Relaxed structures from a DFT study of one Ca atom on free-standing monolayer 1H-MoS2 with two neighbouring empty S columns

They can include metastable forms and reference structures, such as a clean host or a free molecule. Learned potentials proposed many of the starting structures, and made any amorphous part.

A slab (CaMo27S50), relaxed in r2SCAN+rVV10:
78
Lattice="14.2758 8.2421 0 -14.2758 8.2421 0 0 0 17" pbc="T T F"
S -2.172 15.145 6.428
S 2.099 1.227 6.537
S 0.743 4.047 6.5
S -5.555 4.117 6.53
S -2.349 4.108 6.467
S 2.385 6.841 6.533
S -3.992 6.88 6.524
S -0.8 6.896 6.506
S 5.574 6.86 6.548
S 8.812 6.893 6.532
S -2.388 9.643 6.52
S 0.803 9.625 6.515
S 3.975 9.623 6.533
S 7.187 9.622 6.537
S 10.457 9.625 6.484
S -3.936 12.388 6.531
S -0.748 12.425 6.489
S 2.317 12.44 6.513
S 5.523 12.378 6.543
S 3.925 4.059 6.562
S 7.131 4.124 6.553
S -10.477 6.907 6.568
S -7.201 6.884 6.55
S -8.826 9.613 6.573
S -5.588 9.632 6.55
Mo -0.487 15.821 7.883
Mo -2.167 2.303 7.976
Mo 0.525 2.26 8.043
Mo -0.798 5.044 8.046
Mo 10.485 7.807 8.038
Mo 0.74 13.416 8.034
Mo 3.83 2.24 8.12
Mo -7.157 5.04 8.091
Mo -3.96 5.029 8.062
Mo 2.345 4.996 8.088
Mo 5.535 5.022 8.103
Mo 8.762 5.058 8.087
Mo -12.146 7.71 8.109
Mo -8.809 7.79 8.114
Mo -5.582 7.788 8.092
Mo -2.389 7.801 8.07
Mo 0.792 7.788 8.069
Mo 3.97 7.782 8.088
Mo 7.197 7.789 8.086
Mo -7.185 10.535 8.107
Mo 5.568 10.536 8.088
Mo 8.805 10.528 8.072
Mo -3.965 10.557 8.087
Mo -0.778 10.555 8.065
Mo 2.367 10.557 8.073
Mo -2.308 13.33 8.053
Mo 3.9 13.308 8.087
S 0.698 4.035 9.624
S -5.534 4.112 9.622
S -2.321 4.054 9.587
S 3.914 4.086 9.646
S 7.147 4.138 9.647
S 2.367 6.849 9.632
S -7.183 6.872 9.649
S -3.97 6.861 9.626
S -0.801 6.876 9.615
S 5.577 6.875 9.637
S 8.854 6.912 9.609
S -5.569 9.628 9.642
S -2.37 9.639 9.628
S 0.796 9.626 9.621
S 3.961 9.632 9.633
S 7.2 9.623 9.629
S 10.562 9.621 9.586
S -3.91 12.41 9.629
S -0.734 12.437 9.612
S 2.293 12.441 9.614
S 5.519 12.375 9.635
S -2.01 15.244 9.576
S 2.049 1.263 9.685
S -10.469 6.88 9.651
S -8.815 9.616 9.655
Ca -0.808 1.115 10.572

A slab (CaMo27S50), relaxed in r2SCAN+rVV10:
78
Lattice="14.2758 8.2421 0 -14.2758 8.2421 0 0 0 17" pbc="T T F"
S 12.03 7.033 6.426
S -2.345 4.031 6.513
S -5.539 4.127 6.515
S -0.795 6.838 6.543
S -10.401 6.865 6.5
S -7.16 6.889 6.533
S -3.955 6.875 6.533
S 8.759 6.884 6.531
S -12.166 9.449 6.537
S -5.549 9.641 6.548
S 0.787 9.617 6.53
S 3.961 9.59 6.524
S 7.157 9.597 6.519
S 10.386 9.627 6.488
S -2.35 9.657 6.537
S 5.572 12.346 6.505
S -3.902 12.429 6.531
S 2.383 12.398 6.467
S -0.712 12.488 6.483
S 0.743 3.959 6.569
S 3.911 4.036 6.573
S 2.361 6.808 6.55
S 5.546 6.831 6.55
S -8.8 9.614 6.563
S -7.14 12.358 6.553
Mo 13.458 8.153 7.882
Mo -2.288 2.179 8.034
Mo -12.057 7.569 8.043
Mo 3.968 13.274 8.046
Mo -2.273 13.421 8.036
Mo 0.912 13.458 7.976
Mo 0.603 2.111 8.11
Mo -7.136 5.037 8.069
Mo -3.951 5.016 8.073
Mo -0.802 4.968 8.087
Mo 2.341 4.963 8.114
Mo 5.53 4.996 8.107
Mo 8.761 5.061 8.086
Mo -8.777 7.778 8.088
Mo -5.552 7.792 8.088
Mo -2.368 7.798 8.088
Mo 0.786 7.769 8.091
Mo 3.953 7.758 8.092
Mo 7.16 7.775 8.087
Mo 10.389 7.824 8.052
Mo -10.422 10.442 8.12
Mo -7.16 10.528 8.102
Mo 2.375 10.543 8.062
Mo 5.561 10.517 8.07
Mo 8.751 10.536 8.064
Mo -3.932 10.583 8.086
Mo -0.756 10.605 8.071
S -2.356 4.011 9.614
S -5.542 4.121 9.62
S -10.433 6.831 9.624
S -0.8 6.837 9.635
S 2.359 6.83 9.649
S 5.553 6.85 9.642
S -7.161 6.87 9.631
S -3.954 6.86 9.632
S 8.792 6.896 9.628
S 12.195 7.124 9.575
S -8.78 9.591 9.646
S -5.534 9.637 9.637
S 0.794 9.638 9.622
S 3.956 9.618 9.626
S 7.162 9.615 9.627
S 10.403 9.632 9.612
S -2.343 9.668 9.629
S -7.119 12.365 9.646
S 2.35 12.45 9.588
S 5.553 12.355 9.615
S -3.863 12.456 9.608
S -0.664 12.581 9.584
S 0.722 3.98 9.652
S 3.92 4.044 9.655
S -12.158 9.387 9.685
Ca 0.555 15.224 10.574

A slab (CaMo27S50), relaxed in r2SCAN+rVV10:
78
Lattice="14.2758 8.2421 0 -14.2758 8.2421 0 0 0 17" pbc="T T F"
S -2.372 4.168 6.349
S 0.704 4.044 6.37
S -5.555 4.148 6.397
S 3.934 4.06 6.398
S 7.171 4.144 6.428
S -10.446 6.836 6.392
S 2.383 6.815 6.42
S -7.19 6.903 6.414
S -3.984 6.92 6.405
S -0.8 6.91 6.401
S 5.592 6.851 6.419
S 8.855 6.908 6.429
S -8.798 9.625 6.395
S 0.81 9.618 6.41
S 3.986 9.59 6.408
S 7.187 9.613 6.404
S 10.415 9.642 6.365
S -5.552 9.668 6.421
S -2.361 9.674 6.414
S 5.557 12.349 6.403
S 2.372 12.38 6.39
S -3.853 12.451 6.44
S -0.7 12.456 6.408
S -2.026 15.298 6.474
S -12.271 9.38 6.587
Mo 3.851 2.228 7.894
Mo -2.254 2.37 7.861
Mo -3.975 5.074 7.946
Mo -0.811 5.066 7.948
Mo 8.775 10.561 7.945
Mo 0.898 13.381 7.94
Mo -0.348 16.225 7.945
Mo 0.375 2.295 7.953
Mo 2.341 4.952 7.957
Mo 5.55 5.016 7.968
Mo -7.152 5.051 7.955
Mo -12.079 7.446 8.014
Mo -8.819 7.802 7.953
Mo -5.575 7.823 7.963
Mo -2.383 7.829 7.963
Mo 0.799 7.78 7.96
Mo 3.985 7.756 7.966
Mo 7.21 7.787 7.963
Mo 10.486 7.874 7.952
Mo -7.166 10.547 7.967
Mo 2.399 10.521 7.959
Mo 5.581 10.515 7.961
Mo -3.935 10.593 7.975
Mo -0.75 10.57 7.964
Mo -5.476 13.32 7.974
Mo 3.963 13.257 7.965
Mo -2.216 13.376 7.984
S 0.684 4.019 9.545
S 3.912 4.02 9.474
S -5.551 4.148 9.498
S -2.357 4.104 9.49
S 7.164 4.14 9.512
S 2.381 6.809 9.503
S -7.194 6.904 9.5
S -3.982 6.902 9.511
S -0.799 6.896 9.512
S 5.591 6.853 9.512
S 8.859 6.922 9.5
S 12.285 7.102 9.493
S -8.845 9.625 9.474
S 0.815 9.614 9.513
S 3.985 9.596 9.516
S 7.195 9.619 9.507
S -5.56 9.659 9.515
S -2.356 9.667 9.523
S 10.462 9.681 9.481
S 5.563 12.348 9.514
S -3.862 12.445 9.517
S 2.367 12.393 9.52
S -0.66 12.46 9.513
S -10.416 6.832 9.567
S 1.111 0.667 9.692
Ca -1.271 1.481 10.651

A slab (CaMo27S50), relaxed in r2SCAN+rVV10:
78
Lattice="14.2758 8.2421 0 -14.2758 8.2421 0 0 0 17" pbc="T T F"
S 4.018 4.22 6.433
S -8.662 9.609 6.44
S 0.805 0.524 6.51
S -2.307 4.172 6.544
S -10.503 6.94 6.547
S 5.633 6.937 6.52
S 8.848 6.936 6.542
S -5.493 9.637 6.529
S -2.31 9.638 6.548
S 4.015 9.638 6.548
S 7.219 9.675 6.546
S -7.058 12.406 6.508
S -3.875 12.391 6.527
S -0.669 12.433 6.546
S 2.41 12.41 6.541
S -2.208 15.153 6.511
S 0.773 3.938 6.584
S -5.513 4.162 6.566
S 2.408 6.845 6.553
S -7.175 6.905 6.566
S -3.938 6.903 6.556
S -0.749 6.866 6.569
S 0.849 9.623 6.559
S 10.499 9.684 6.555
S 5.555 12.409 6.567
Mo 4.139 2.419 7.944
Mo 5.618 5.088 8.043
Mo 0.19 2.194 8.127
Mo -2.195 2.434 8.119
Mo -0.742 5.045 8.141
Mo 2.439 4.971 8.073
Mo -7.129 5.068 8.112
Mo -3.94 5.087 8.121
Mo -12.211 7.436 8.131
Mo -5.542 7.823 8.099
Mo -2.339 7.81 8.117
Mo 0.835 7.786 8.11
Mo 4.02 7.794 8.09
Mo 7.228 7.834 8.083
Mo 10.474 7.842 8.086
Mo -8.811 7.862 8.078
Mo 2.431 10.543 8.113
Mo -7.1 10.554 8.051
Mo -3.908 10.562 8.088
Mo -0.723 10.558 8.105
Mo 5.6 10.56 8.109
Mo 8.815 10.572 8.107
Mo -5.463 13.317 8.068
Mo -2.286 13.318 8.085
Mo 3.957 13.332 8.13
Mo 0.919 13.354 8.109
Mo -0.534 15.78 8.099
S 4.029 4.148 9.611
S 7.203 4.161 9.601
S 2.427 6.826 9.63
S -7.186 6.93 9.628
S 5.635 6.898 9.625
S 8.841 6.919 9.614
S -8.755 9.665 9.617
S -5.525 9.661 9.633
S -3.891 12.399 9.631
S 0.825 3.935 9.695
S -5.521 4.155 9.662
S -2.322 4.159 9.711
S -3.954 6.918 9.67
S -0.746 6.892 9.678
S -10.475 6.973 9.709
S 0.846 9.623 9.661
S 4.019 9.617 9.661
S 7.22 9.65 9.653
S -2.326 9.657 9.659
S 10.49 9.66 9.655
S -0.687 12.439 9.653
S 2.398 12.405 9.695
S 5.568 12.399 9.668
S -2.238 15.137 9.657
S 0.669 0.449 9.805
Ca 2.759 1.879 10.567

A slab (CaMo27S50), relaxed in r2SCAN+rVV10:
78
Lattice="14.2758 8.2421 0 -14.2758 8.2421 0 0 0 17" pbc="T T F"
Ca 2.757 1.882 6.434
S 0.669 0.446 7.194
S 0.825 3.936 7.305
S -5.522 4.155 7.339
S -2.322 4.159 7.289
S -3.954 6.917 7.33
S -0.746 6.892 7.322
S -10.476 6.973 7.294
S 0.846 9.623 7.34
S 4.019 9.618 7.34
S -2.326 9.657 7.341
S 7.22 9.65 7.347
S 10.49 9.659 7.345
S -0.686 12.439 7.348
S 2.397 12.405 7.307
S 5.567 12.399 7.333
S -2.237 15.137 7.343
S 4.03 4.15 7.388
S 7.203 4.161 7.399
S 2.427 6.827 7.37
S -7.187 6.929 7.373
S 5.635 6.899 7.375
S 8.841 6.919 7.386
S -8.755 9.664 7.382
S -5.525 9.66 7.366
S -3.891 12.399 7.369
Mo 0.19 2.191 8.87
Mo -2.195 2.433 8.881
Mo -0.742 5.045 8.858
Mo 2.44 4.971 8.926
Mo -7.129 5.068 8.889
Mo -3.94 5.087 8.88
Mo -12.213 7.436 8.87
Mo -5.542 7.823 8.902
Mo -2.339 7.81 8.883
Mo 0.835 7.786 8.89
Mo 4.02 7.794 8.91
Mo 7.228 7.835 8.917
Mo 10.475 7.842 8.914
Mo -8.811 7.862 8.923
Mo 2.431 10.543 8.889
Mo -7.1 10.553 8.948
Mo -3.908 10.562 8.911
Mo -0.723 10.558 8.895
Mo 5.6 10.56 8.892
Mo 8.815 10.572 8.894
Mo -5.464 13.317 8.931
Mo -2.285 13.317 8.915
Mo 3.957 13.333 8.872
Mo 0.918 13.353 8.892
Mo -0.534 15.781 8.902
Mo 5.618 5.089 8.956
Mo 4.14 2.42 9.055
S 0.773 3.937 10.414
S -5.513 4.162 10.435
S 2.408 6.845 10.447
S -7.175 6.906 10.435
S -3.938 6.903 10.444
S -0.749 6.865 10.431
S 0.849 9.622 10.442
S 10.499 9.684 10.445
S 5.555 12.409 10.435
S 0.804 0.525 10.492
S -2.306 4.17 10.455
S -10.504 6.941 10.454
S 5.633 6.937 10.48
S 8.848 6.936 10.458
S -5.493 9.637 10.471
S -2.31 9.637 10.452
S 4.015 9.638 10.453
S 7.219 9.675 10.454
S -7.058 12.406 10.492
S -3.875 12.39 10.473
S -0.671 12.432 10.455
S 2.41 12.41 10.46
S -2.208 15.153 10.489
S 4.018 4.221 10.566
S -8.662 9.609 10.56

A slab (CaMo27S50), relaxed in r2SCAN+rVV10:
78
Lattice="14.2758 8.2421 0 -14.2758 8.2421 0 0 0 17" pbc="T T F"
Ca 2.275 1.339 6.442
S 2.39 12.442 7.233
S -0.736 12.468 7.233
S -2.337 4.06 7.314
S -5.537 4.153 7.326
S -0.772 6.848 7.292
S 2.383 6.778 7.338
S 5.566 6.849 7.341
S -3.961 6.897 7.316
S 8.792 6.934 7.339
S -10.327 7.053 7.342
S 12.022 7.102 7.266
S 0.814 9.632 7.27
S 3.987 9.616 7.291
S 7.185 9.637 7.319
S -5.561 9.67 7.349
S -2.362 9.669 7.286
S 10.424 9.681 7.338
S 5.578 12.41 7.298
S -3.915 12.457 7.306
S 0.836 15.43 7.268
S 0.794 3.809 7.367
S 3.892 3.968 7.427
S 7.145 4.144 7.364
S -7.152 6.936 7.372
S -8.828 9.631 7.44
Mo 0.84 13.443 8.74
Mo -2.351 7.818 8.841
Mo 0.804 7.788 8.84
Mo 13.548 8.1 8.794
Mo -0.751 10.61 8.807
Mo 2.39 10.586 8.807
Mo 5.569 10.558 8.847
Mo 3.961 13.348 8.821
Mo -2.265 13.416 8.807
Mo -2.241 2.274 8.896
Mo 2.345 4.944 8.935
Mo -0.781 4.995 8.857
Mo 5.541 5.025 8.917
Mo -7.125 5.073 8.883
Mo -3.943 5.053 8.869
Mo 8.773 5.097 8.881
Mo -5.528 7.827 8.897
Mo 3.965 7.78 8.864
Mo 7.171 7.811 8.881
Mo 10.419 7.876 8.882
Mo -7.142 10.566 8.93
Mo -3.924 10.605 8.857
Mo 8.77 10.57 8.883
Mo 0.513 2.175 9.046
Mo -11.886 7.832 8.967
Mo -8.738 7.82 8.97
Mo -10.381 10.458 9.085
S -0.687 12.519 10.331
S 2.343 12.482 10.331
S -2.336 4.086 10.425
S -5.528 4.154 10.432
S -3.915 6.899 10.422
S -0.779 6.874 10.388
S 2.365 6.86 10.419
S 5.56 6.893 10.433
S 8.802 6.929 10.429
S 12.184 7.054 10.383
S -5.495 9.677 10.442
S -2.32 9.684 10.382
S 0.813 9.667 10.364
S 3.955 9.656 10.385
S 7.158 9.652 10.423
S 5.53 12.394 10.395
S -3.851 12.469 10.389
S 2.144 1.3 10.55
S 0.688 4.042 10.508
S 3.946 4.124 10.526
S 7.177 4.175 10.453
S -10.386 6.844 10.486
S -7.101 6.886 10.47
S 10.435 9.673 10.453
S -8.711 9.642 10.558

A slab (CaMo27S50), relaxed in r2SCAN+rVV10:
78
Lattice="14.2758 8.2421 0 -14.2758 8.2421 0 0 0 17" pbc="T T F"
Ca -0.909 1.417 6.343
S 0.809 9.631 7.308
S 3.969 9.635 7.323
S -2.348 9.65 7.327
S 5.565 12.428 7.326
S -0.745 12.501 7.289
S 2.364 12.488 7.271
S 0.831 3.688 7.449
S -2.286 3.964 7.377
S -5.532 4.148 7.364
S 7.157 4.147 7.404
S -0.751 6.782 7.354
S 2.386 6.77 7.373
S -7.141 6.94 7.391
S -3.936 6.869 7.353
S 5.563 6.865 7.377
S 8.756 6.918 7.4
S -10.322 7.076 7.364
S 11.976 7.126 7.369
S 7.163 9.644 7.361
S 10.396 9.639 7.412
S -5.538 9.66 7.381
S -3.913 12.454 7.365
S 0.754 15.607 7.426
S 3.95 4.02 7.453
S -8.778 9.655 7.46
Mo -0.75 10.614 8.845
Mo 2.375 10.609 8.84
Mo 3.949 13.375 8.849
Mo 0.827 13.492 8.787
Mo -0.75 4.92 8.929
Mo -3.924 5.023 8.907
Mo -7.126 5.082 8.906
Mo 8.762 5.086 8.939
Mo -5.512 7.813 8.924
Mo -2.332 7.787 8.881
Mo 0.812 7.773 8.878
Mo 3.958 7.792 8.897
Mo 7.146 7.819 8.933
Mo -3.912 10.588 8.899
Mo 5.549 10.576 8.879
Mo 8.74 10.571 8.931
Mo -2.291 13.421 8.883
Mo -2.321 2.182 9.025
Mo 2.377 4.93 8.97
Mo 5.562 5.047 8.959
Mo -8.722 7.833 8.989
Mo 10.339 7.843 8.977
Mo -11.83 7.948 8.961
Mo 13.376 8.173 8.979
Mo -7.112 10.564 8.967
Mo -10.318 10.501 9.082
Mo 0.731 2.068 9.177
S -0.758 6.837 10.429
S -2.305 9.664 10.419
S 0.813 9.667 10.397
S 3.936 9.675 10.415
S -3.861 12.44 10.447
S 5.518 12.419 10.42
S -0.679 12.529 10.37
S 2.336 12.514 10.364
S -2.336 4.073 10.497
S -5.535 4.166 10.464
S 7.179 4.163 10.505
S -10.393 6.876 10.503
S -7.098 6.889 10.495
S -3.905 6.875 10.451
S 2.374 6.852 10.452
S 5.54 6.913 10.48
S 8.732 6.903 10.508
S 12.059 7.01 10.531
S -5.476 9.655 10.478
S 7.12 9.672 10.467
S 0.756 3.999 10.557
S 3.988 4.13 10.555
S -8.676 9.649 10.577
S 10.33 9.649 10.553
S -11.91 9.565 10.657

A slab (CaMo27S50), relaxed in r2SCAN+rVV10:
78
Lattice="14.2758 8.2421 0 -14.2758 8.2421 0 0 0 17" pbc="T T F"
Ca -1.149 1.797 6.309
S -13.405 8.638 7.345
S 12.024 7.095 7.414
S 0.789 3.85 7.519
S -2.342 4.021 7.515
S 3.966 4.025 7.547
S -5.552 4.146 7.508
S -0.768 6.814 7.482
S 2.395 6.805 7.486
S -7.165 6.911 7.529
S -3.954 6.87 7.493
S 5.573 6.854 7.499
S 8.768 6.896 7.5
S -5.533 9.644 7.505
S -2.338 9.642 7.467
S 0.818 9.622 7.464
S 3.975 9.624 7.477
S 7.158 9.633 7.495
S 10.383 9.639 7.505
S -7.111 12.368 7.521
S -3.879 12.437 7.484
S 5.552 12.399 7.499
S -0.661 12.501 7.477
S 2.375 12.457 7.485
S -10.423 6.97 7.563
S -8.78 9.623 7.563
Mo -0.767 4.958 9.042
Mo 8.781 5.071 9.047
Mo -2.345 7.786 9.024
Mo 0.811 7.765 9.016
Mo 3.974 7.778 9.032
Mo 7.165 7.798 9.049
Mo 13.373 8.256 8.966
Mo 5.557 10.547 9.04
Mo -3.906 10.579 9.026
Mo -0.745 10.584 9.005
Mo 2.387 10.557 9.019
Mo -2.248 13.411 8.999
Mo 0.897 13.449 9.037
Mo 0.665 2.067 9.143
Mo -2.35 2.19 9.128
Mo -3.948 5.03 9.054
Mo 2.389 4.955 9.051
Mo 5.563 5.031 9.072
Mo -7.135 5.06 9.063
Mo -12.046 7.626 9.134
Mo -8.749 7.819 9.106
Mo -5.528 7.804 9.057
Mo 10.372 7.828 9.052
Mo -7.115 10.539 9.08
Mo 8.74 10.555 9.06
Mo 3.962 13.317 9.055
Mo -10.287 10.513 9.186
S -0.683 12.493 10.548
S 0.771 4.007 10.605
S -5.537 4.144 10.61
S -2.333 4.082 10.626
S -0.763 6.836 10.568
S 2.382 6.832 10.572
S -7.124 6.891 10.624
S -3.926 6.878 10.596
S 5.564 6.884 10.602
S 8.775 6.89 10.604
S 12.126 7.037 10.574
S -12.013 9.48 10.619
S 0.808 9.626 10.558
S 3.957 9.625 10.582
S 7.144 9.632 10.603
S -5.484 9.651 10.602
S -2.318 9.651 10.566
S -7.086 12.387 10.611
S -3.839 12.443 10.558
S 2.348 12.43 10.591
S 5.549 12.375 10.606
S 3.969 4.133 10.665
S -10.384 6.858 10.675
S -8.682 9.626 10.692
S 10.34 9.619 10.659
